Relaxed point defects in BiSbSe3 (Pnma)

Each is one defect in a periodic cell, named by the atoms that it adds and removes. Nearby atoms may have rearranged, and its site needn't be the most stable one. Unless it was free, the lattice is the bulk crystal's, which may come from another functional.

As in place of one Bi atom (AsBi11Sb12Se36, charge +2), relaxed in r2SCAN+rVV10:
60
Lattice="0 0 11.5805 11.8996 0 0 0 12.1929 0" pbc="T T T"
Sb 7.728 3.041 0.522
Sb 7.72 7.127 0.457
Sb 7.738 11.179 0.51
Se 0.809 2.438 0.584
Se 1.429 7.041 0.725
Se 1.505 11.184 0.841
Se 5.341 3.053 1.548
Se 5.325 7.123 1.504
Se 5.335 11.197 1.503
Bi 11.883 9.111 1.909
Bi 11.719 5.033 1.983
Se 8.56 1.013 2.242
Se 8.498 5.081 2.229
Se 8.491 9.164 2.227
As 0.408 0.627 2.36
Se 2.412 4.967 3.364
Se 2.468 1.017 3.531
Se 2.472 9.114 3.47
Bi 6.21 1.045 3.8
Bi 6.091 5.106 3.895
Bi 6.118 9.176 3.873
Se 11.205 7.082 4.223
Se 11.199 3.023 4.319
Se 11.296 11.128 4.34
Sb 1.807 7.052 5.055
Se 7.479 3.101 5.207
Se 7.489 7.152 5.176
Se 7.516 11.2 5.21
Sb 1.729 3.098 5.258
Sb 1.791 11.002 5.352
Sb 10.105 5.143 6.198
Sb 10.148 1.011 6.277
Se 4.368 0.981 6.366
Se 4.373 5.086 6.382
Se 4.411 9.112 6.41
Sb 10.128 9.2 6.473
Se 0.654 5.182 7.151
Se 0.679 1.033 7.274
Se 0.725 9.159 7.281
Bi 5.686 3.018 7.714
Bi 5.801 7.095 7.729
Bi 5.768 11.186 7.683
Se 9.426 3.058 7.992
Se 9.462 7.149 8.078
Se 9.501 11.271 8.183
Bi 11.869 3.293 9.188
Se 3.338 3.076 9.37
Se 3.41 7.113 9.358
Se 3.378 11.178 9.372
Bi 0.096 11.259 9.624
Bi 11.876 7.189 9.753
Se 6.542 1.034 10.032
Se 6.561 5.08 10.082
Se 6.581 9.154 10.077
Se 10.419 5.155 10.843
Se 10.455 9.268 10.915
Sb 4.16 1.011 11.075
Se 10.844 1.38 11.086
Sb 4.166 5.116 11.097
Sb 4.19 9.122 11.114

As in place of one Bi atom (AsBi11Sb12Se36, charge -2), loosely relaxed in r2SCAN+rVV10:
60
Lattice="0 0 11.5805 11.8996 0 0 0 12.1929 0" pbc="T T T"
Se 1.493 2.859 0.508
Se 1.582 11.021 0.514
Sb 7.733 3.049 0.648
Se 1.404 6.974 0.64
Sb 7.673 7.157 0.566
Sb 7.695 11.195 0.593
As 11.415 1.691 1.393
Se 5.277 3.067 1.562
Se 5.263 7.13 1.567
Se 5.264 11.186 1.557
Bi 11.579 4.606 1.711
Bi 0.138 9.118 1.76
Se 8.409 1.015 2.338
Se 8.431 5.099 2.332
Se 8.45 9.165 2.314
Se 2.557 1.004 3.49
Se 2.522 5.006 3.473
Se 2.54 9.127 3.492
Bi 5.884 1.066 3.938
Bi 6.053 9.195 3.941
Bi 5.938 5.141 3.979
Se 11.273 7.091 4.288
Se 11.297 11.187 4.337
Se 11.334 3.007 4.433
Sb 1.919 2.993 5.193
Se 7.398 3.096 5.176
Sb 1.811 7.039 5.154
Se 7.443 7.157 5.2
Sb 1.84 11.185 5.19
Se 7.443 11.256 5.176
Sb 10.208 0.95 6.231
Sb 10.192 5.099 6.223
Sb 10.225 9.183 6.238
Se 4.449 5.082 6.536
Se 4.472 9.146 6.517
Se 4.485 0.985 6.559
Se 0.689 0.979 7.336
Se 0.674 5.126 7.315
Se 0.694 9.133 7.327
Bi 5.878 3.045 7.806
Bi 5.949 11.139 7.83
Bi 5.879 7.138 7.863
Se 9.434 3.035 7.968
Se 9.423 7.118 8.011
Se 9.443 11.176 8.045
Se 3.493 11.219 9.336
Se 3.455 3.085 9.368
Bi 11.826 3.086 9.404
Se 3.426 7.144 9.358
Bi 11.785 7.142 9.638
Bi 11.889 11.126 9.663
Se 6.613 1.05 10.134
Se 6.567 5.117 10.16
Se 6.551 9.153 10.158
Se 10.357 1.111 10.849
Se 10.3 5.065 10.817
Se 10.334 9.177 10.935
Sb 4.176 1.066 11.119
Sb 4.143 5.177 11.132
Sb 4.023 9.248 11.152

As in place of one Bi atom (AsBi11Sb12Se36, charge +1, atomic moments summing to 0.7 μB), relaxed in r2SCAN+rVV10:
60
Lattice="0 0 11.5805 11.8996 0 0 0 12.1929 0" pbc="T T T"
Sb 7.739 7.145 0.534
Sb 7.734 3.067 0.585
Sb 7.724 11.221 0.578
Se 1.457 2.777 0.733
Se 1.47 7.064 0.719
Se 1.459 11.309 0.712
As 0.02 0.955 1.426
Se 5.33 7.134 1.54
Se 5.318 3.069 1.563
Se 5.312 11.202 1.572
Bi 0.018 5.003 1.936
Bi 0.006 9.158 1.926
Se 8.487 1.039 2.315
Se 8.5 5.095 2.295
Se 8.502 9.162 2.286
Se 2.454 1.014 3.482
Se 2.495 5.025 3.481
Se 2.484 9.146 3.48
Bi 6.069 1.053 3.857
Bi 6.098 5.119 3.918
Bi 6.095 9.179 3.927
Se 11.235 7.089 4.246
Se 11.205 3.057 4.326
Se 11.207 11.167 4.287
Sb 1.743 3.002 5.178
Se 7.461 3.088 5.226
Sb 1.779 7.097 5.158
Se 7.494 7.159 5.21
Sb 1.737 11.193 5.164
Se 7.465 11.229 5.215
Sb 10.15 1.016 6.237
Sb 10.169 5.05 6.266
Sb 10.159 9.177 6.258
Se 4.408 9.113 6.446
Se 4.391 0.99 6.456
Se 4.41 5.077 6.453
Se 0.664 1.002 7.26
Se 0.681 5.068 7.292
Se 0.681 9.134 7.26
Bi 5.774 3.03 7.752
Bi 5.823 7.103 7.763
Bi 5.778 11.175 7.755
Se 9.468 3.009 8.043
Se 9.453 7.123 8.035
Se 9.456 11.192 8.037
Se 3.398 3.068 9.39
Se 3.43 7.127 9.377
Se 3.406 11.179 9.388
Bi 11.854 3.079 9.512
Bi 11.84 11.125 9.499
Bi 11.779 7.112 9.604
Se 6.609 1.023 10.089
Se 6.598 5.092 10.115
Se 6.596 9.153 10.133
Se 10.46 1.017 10.938
Se 10.431 5.061 10.929
Se 10.413 9.184 10.927
Sb 4.204 1.021 11.107
Sb 4.196 5.111 11.114
Sb 4.187 9.125 11.117

As in place of one Bi atom (AsBi23Sb24Se72), relaxed in r2SCAN+rVV10:
120
Lattice="-11.8996 0 11.5805 11.8996 0 11.5805 0 12.1929 11.5805" pbc="T T T"
As 0.505 1.024 1.924
Se 2.419 1.016 3.558
Se -0.695 3.038 4.357
Sb 1.706 3.079 5.357
Sb -1.811 1.015 6.338
Se 4.385 1.007 6.414
Se 0.603 1.015 7.338
Se 0.621 5.081 7.295
Se -2.535 3.062 8.065
Se 3.412 3.05 9.331
Bi -0.141 3.05 9.665
Bi -0.145 7.147 9.671
Se -5.294 1.017 10.084
Se 6.57 1.015 10.097
Se -5.312 5.087 10.114
Se -1.535 1.016 10.953
Se -1.532 5.11 10.958
Se -1.518 9.182 10.982
Sb -7.716 1.013 11.065
Sb 4.154 1.014 11.081
Sb 4.162 5.078 11.071
Sb 7.708 3.034 12.123
Sb -4.182 3.058 12.111
Sb -4.186 7.129 12.112
Se 1.499 3.06 12.227
Se 1.484 7.188 12.255
Se 1.528 11.35 12.298
Se -6.593 3.044 13.095
Se 5.279 3.049 13.086
Se 5.292 7.101 13.089
Bi 0.108 1.024 13.537
Bi 0.107 5.121 13.515
Bi 0.09 9.232 13.604
Se -3.436 1.013 13.851
Se 8.432 1.017 13.865
Se -3.452 5.09 13.852
Se 8.439 5.064 13.862
Se -3.458 9.159 13.862
Se 2.502 1.016 15.117
Se 2.497 5.09 15.119
Se -9.42 5.052 15.156
Se 2.482 9.177 15.156
Bi -5.818 1.024 15.426
Bi 6.04 1.026 15.401
Bi -5.843 5.089 15.442
Bi 6.057 9.157 15.441
Bi 6.039 5.094 15.461
Bi -5.858 9.152 15.458
Se -0.661 7.146 15.844
Se -0.649 3.05 15.861
Se -0.696 11.182 15.945
Se 7.428 3.049 16.747
Se -4.445 3.059 16.741
Se -4.449 7.122 16.74
Se 7.45 7.121 16.741
Se -4.471 11.194 16.747
Sb 1.761 3.055 16.852
Sb -10.154 7.123 16.863
Sb 1.745 7.105 16.863
Sb 1.708 11.148 16.94
Sb -1.767 1.016 17.863
Sb 10.115 5.03 17.856
Sb -1.789 5.094 17.911
Sb -1.783 9.195 17.855
Se 4.402 1.01 18.042
Se -7.483 5.08 18.028
Se 4.416 5.083 18.032
Se -7.483 9.128 18.03
Se 4.415 9.13 18.027
Se 0.636 1.012 18.865
Se 0.636 5.084 18.859
Se 0.623 9.142 18.875
Bi -6.111 3.03 19.315
Bi 5.808 3.035 19.32
Bi -6.067 7.099 19.33
Bi 5.831 7.11 19.331
Bi -6.095 11.175 19.319
Bi 5.787 11.176 19.318
Se -2.508 3.041 19.623
Se -2.512 7.098 19.633
Se 9.384 7.125 19.635
Se -2.538 11.162 19.646
Se 3.423 3.06 20.93
Se -8.47 7.123 20.916
Se 3.428 7.106 20.919
Se -8.479 11.168 20.929
Se 3.411 11.179 20.912
Bi -0.172 2.981 21.248
Bi -0.145 11.157 21.246
Bi -0.143 7.059 21.251
Se -5.324 5.071 21.665
Se -5.313 9.141 21.693
Se 6.574 9.155 21.667
Se -1.533 9.114 22.537
Se -1.515 1.013 22.614
Se -1.519 5.041 22.561
Sb 4.169 5.09 22.663
Sb -7.732 9.128 22.66
Sb 4.16 9.14 22.653
Sb -4.189 7.106 23.693
Sb -4.184 11.174 23.688
Sb 7.707 11.201 23.704
Se 1.48 7.038 23.837
Se 1.498 11.164 23.807
Se 1.522 2.881 23.874
Se 5.294 7.124 24.669
Se -6.595 11.179 24.673
Se 5.278 11.178 24.668
Bi 0.105 9.123 25.097
Bi 0.083 5.013 25.185
Se -3.453 9.134 25.431
Se 2.497 9.132 26.699
Se -0.662 7.085 27.427
Se -0.649 11.174 27.441
Se -4.444 11.182 28.323
Sb 1.76 11.169 28.431
Sb -1.794 9.127 29.497
Se 0.632 9.142 30.443
Se -2.509 11.183 31.205
Bi -0.173 11.225 32.827

As in place of one Bi atom (AsBi11Sb12Se36, charge +2), relaxed in HSE06:
60
Lattice="0 0 11.5805 11.8996 0 0 0 12.1929 0" pbc="T T T"
Sb 7.693 7.134 0.439
Sb 7.699 3.057 0.511
Sb 7.708 11.18 0.503
Se 0.792 2.408 0.583
Se 1.41 7.043 0.74
Se 1.498 11.191 0.862
Se 5.353 3.059 1.536
Se 5.344 7.127 1.493
Se 5.344 11.199 1.489
Bi 0.009 9.116 1.913
Bi 11.742 5.049 1.997
Se 8.519 1.015 2.196
Se 8.475 5.091 2.184
Se 8.465 9.167 2.182
As 0.421 0.625 2.357
Se 2.378 4.975 3.389
Se 2.455 1.021 3.545
Se 2.427 9.095 3.504
Bi 6.243 1.05 3.795
Bi 6.159 5.106 3.89
Bi 6.183 9.179 3.871
Se 11.213 7.06 4.228
Se 11.198 3.036 4.34
Se 11.307 11.129 4.356
Sb 1.783 7.03 5.057
Sb 1.708 3.082 5.242
Se 7.48 3.095 5.206
Se 7.492 7.152 5.189
Se 7.499 11.209 5.221
Sb 1.76 10.972 5.364
Sb 10.131 5.149 6.193
Sb 10.174 1.023 6.272
Se 4.365 0.987 6.378
Se 4.387 5.081 6.372
Se 4.408 9.113 6.406
Sb 10.151 9.215 6.461
Se 0.643 5.17 7.149
Se 0.671 1.035 7.254
Se 0.72 9.166 7.263
Bi 5.645 3.014 7.723
Bi 5.733 7.093 7.737
Bi 5.705 11.185 7.694
Se 9.437 3.059 7.953
Se 9.515 7.164 8.045
Se 9.536 11.261 8.148
Bi 11.85 3.295 9.176
Se 3.378 3.079 9.411
Se 3.432 7.112 9.406
Se 3.406 11.175 9.415
Bi 0.061 11.259 9.607
Bi 11.841 7.196 9.76
Se 6.536 1.033 10.048
Se 6.558 5.084 10.103
Se 6.567 9.15 10.091
Se 10.44 5.149 10.835
Se 10.466 9.278 10.914
Sb 4.195 1.002 11.084
Se 10.86 1.372 11.081
Sb 4.202 5.116 11.105
Sb 4.219 9.118 11.129

As in place of one Bi atom (AsBi11Sb12Se36, charge +1, atomic moments summing to 0.7 μB), relaxed in HSE06:
60
Lattice="0 0 11.5805 11.8996 0 0 0 12.1929 0" pbc="T T T"
Sb 7.706 7.155 0.517
Sb 7.707 3.075 0.564
Sb 7.7 11.224 0.559
Se 1.46 7.066 0.744
Se 1.46 11.322 0.73
Se 1.457 2.775 0.754
As 0.025 0.954 1.405
Se 5.331 3.068 1.545
Se 5.34 7.131 1.528
Se 5.33 11.203 1.553
Bi 0.048 5 1.938
Bi 0.039 9.156 1.935
Se 8.47 5.096 2.246
Se 8.474 9.164 2.239
Se 8.457 1.041 2.266
Se 2.418 1.009 3.527
Se 2.454 5.013 3.518
Se 2.448 9.155 3.516
Bi 6.129 1.054 3.848
Bi 6.162 5.119 3.91
Bi 6.16 9.184 3.916
Se 11.202 3.059 4.348
Se 11.245 7.085 4.263
Se 11.21 11.167 4.313
Sb 1.711 3.001 5.189
Se 7.46 3.086 5.226
Sb 1.758 7.092 5.164
Se 7.491 7.159 5.218
Sb 1.708 11.182 5.179
Se 7.463 11.234 5.219
Sb 10.172 1.023 6.235
Sb 10.195 5.054 6.269
Sb 10.187 9.187 6.26
Se 4.399 0.988 6.448
Se 4.419 5.072 6.445
Se 4.422 9.112 6.436
Se 0.652 1.002 7.241
Se 0.678 9.148 7.24
Se 0.681 5.062 7.267
Bi 5.722 3.026 7.762
Bi 5.762 7.098 7.771
Bi 5.724 11.172 7.766
Se 9.485 3.014 8.011
Se 9.489 7.126 8.002
Se 9.478 11.191 8.009
Se 3.432 3.068 9.431
Se 3.45 7.124 9.42
Se 3.437 11.17 9.431
Bi 11.822 3.089 9.497
Bi 11.813 11.124 9.488
Bi 11.75 7.113 9.603
Se 6.592 1.021 10.099
Se 6.578 5.093 10.128
Se 6.577 9.151 10.145
Se 10.488 1.015 10.933
Se 10.445 5.063 10.922
Se 10.437 9.186 10.921
Sb 4.229 1.014 11.113
Sb 4.219 5.105 11.124
Sb 4.211 9.115 11.13

As in place of one Bi atom (AsBi11Sb12Se36), loosely relaxed in HSE06:
60
Lattice="0 0 11.5805 11.8996 0 0 0 12.1929 0" pbc="T T T"
Sb 7.697 3.052 0.498
Sb 7.701 7.13 0.501
Sb 7.696 11.21 0.498
Se 1.517 2.84 0.711
Se 1.461 7.082 0.69
Se 1.515 11.315 0.723
Se 5.322 3.049 1.484
Se 5.324 7.116 1.484
Se 5.321 11.184 1.488
As 0.498 0.987 1.927
Bi 0.134 5.008 2.002
Bi 0.124 9.172 2.011
Se 8.449 1.024 2.209
Se 8.444 5.081 2.209
Se 8.444 9.152 2.209
Se 2.397 1.003 3.527
Se 2.467 5.051 3.566
Se 2.46 9.145 3.569
Bi 6.149 1.04 3.79
Bi 6.136 5.106 3.849
Bi 6.136 9.172 3.851
Se 11.222 3.054 4.337
Se 11.252 7.105 4.253
Se 11.228 11.178 4.325
Se 7.453 3.075 5.157
Se 7.471 7.145 5.154
Se 7.455 11.215 5.156
Sb 1.695 3.052 5.285
Sb 1.73 7.093 5.254
Sb 1.696 11.131 5.287
Sb 10.146 1.041 6.292
Sb 10.165 5.076 6.291
Sb 10.161 9.194 6.284
Se 4.378 0.983 6.407
Se 4.427 5.061 6.42
Se 4.425 9.095 6.418
Se 0.656 5.08 7.237
Se 0.655 9.141 7.219
Se 0.627 1.019 7.256
Bi 5.726 3.01 7.714
Bi 5.783 7.087 7.731
Bi 5.719 11.164 7.718
Se 9.434 3.061 8.008
Se 9.463 7.13 8
Se 9.437 11.189 8.005
Se 3.434 3.048 9.373
Se 3.46 7.107 9.367
Se 3.431 11.164 9.375
Bi 11.721 3.026 9.643
Bi 11.75 7.14 9.645
Bi 11.719 11.248 9.644
Se 6.581 1.009 10.073
Se 6.571 5.072 10.081
Se 6.57 9.144 10.084
Se 10.41 1.042 11
Se 10.422 5.103 10.952
Se 10.418 9.194 10.953
Sb 4.208 1 11.072
Sb 4.204 5.074 11.073
Sb 4.203 9.115 11.074

As in place of one Bi atom (AsBi11Sb12Se36, charge -2), loosely relaxed in HSE06:
60
Lattice="0 0 11.5805 11.8996 0 0 0 12.1929 0" pbc="T T T"
Se 1.492 2.877 0.513
Se 1.581 10.999 0.473
Sb 7.716 3.059 0.64
Se 1.413 6.986 0.621
Sb 7.647 7.16 0.552
Sb 7.667 11.202 0.586
As 11.432 1.715 1.369
Se 5.295 3.064 1.545
Se 5.273 7.129 1.545
Se 5.265 11.189 1.53
Bi 11.603 4.59 1.677
Bi 0.189 9.111 1.737
Se 8.37 1.022 2.302
Se 8.389 5.101 2.298
Se 8.406 9.167 2.273
Se 2.532 0.997 3.536
Se 2.487 5.005 3.499
Se 2.503 9.129 3.52
Bi 5.942 1.069 3.937
Bi 6.089 9.196 3.931
Bi 5.989 5.141 3.974
Se 11.277 7.096 4.334
Se 11.349 3.015 4.444
Se 11.307 11.17 4.393
Sb 1.91 2.988 5.193
Se 7.401 3.095 5.176
Sb 1.796 7.027 5.154
Se 7.448 7.161 5.187
Sb 1.834 11.186 5.201
Se 7.438 11.253 5.165
Sb 10.238 0.946 6.241
Sb 10.222 5.111 6.231
Sb 10.249 9.191 6.277
Se 4.471 5.078 6.535
Se 4.488 9.146 6.526
Se 4.496 0.982 6.558
Se 0.677 0.983 7.329
Se 0.665 5.128 7.313
Se 0.686 9.132 7.333
Bi 5.825 3.04 7.82
Bi 5.901 11.141 7.839
Se 9.445 3.037 7.942
Bi 5.83 7.133 7.87
Se 9.439 7.11 7.991
Se 9.45 11.184 8.022
Se 3.479 3.085 9.408
Bi 11.782 3.092 9.364
Se 3.457 7.135 9.392
Se 3.527 11.209 9.376
Bi 11.751 7.15 9.634
Bi 11.844 11.122 9.663
Se 6.599 1.046 10.154
Se 6.554 5.119 10.176
Se 6.528 9.152 10.176
Se 10.365 1.127 10.849
Se 10.311 5.054 10.815
Se 10.331 9.175 10.931
Sb 4.207 1.064 11.124
Sb 4.171 5.179 11.142
Sb 4.065 9.236 11.155
